Relaxed structures from a DFT study of a free-standing (001) film of 6 cation layers cut from monoclinic (P21/c) HfO2; in-plane lattice relaxed, with areas as cut, bare

They can include metastable forms, forms that only their symmetry keeps from distorting, and reference structures, such as a clean host or a free molecule. Many lattices were held, and may come from another functional. Learned potentials proposed many of the starting structures, and made any amorphous part.

A film (12 Hf and 24 O atoms), relaxed in r2SCAN+rVV10 with the lattice free:
36
Lattice="5.0745 -0.1537 0 -0.1566 5.0725 0 0 0 29.3" pbc="T T F"
O 3.882 1.256 6.99
O 1.103 3.925 7.181
Hf 2.665 0.064 7.955
Hf -0.06 2.638 8.128
O 1.391 1.369 8.717
O 3.476 3.648 9.02
O 3.81 1.084 9.614
O 0.784 3.565 9.939
Hf 2.345 2.284 10.461
Hf 4.562 4.719 10.817
O 1.138 1.025 11.389
O 3.012 3.716 11.789
O 3.542 1.189 12.187
O 0.343 4.008 12.595
Hf 2.032 0.149 13.144
Hf 4.211 2.599 13.541
O 0.72 1.476 13.989
O 2.662 3.735 14.447
O 3.098 1.158 14.853
O -0.034 3.57 15.311
Hf 1.549 2.294 15.759
Hf 3.728 4.744 16.156
O 0.343 1.038 16.705
O 2.219 3.703 17.113
O 2.749 1.176 17.511
O 4.623 3.867 17.911
Hf 1.199 0.173 18.483
Hf 3.416 2.608 18.839
O 4.978 1.327 19.361
O 1.951 3.809 19.686
O 2.285 1.245 20.28
O 4.37 3.523 20.583
Hf 0.747 2.409 21.172
Hf 3.097 4.828 21.345
O 4.658 0.968 22.119
O 1.879 3.636 22.31
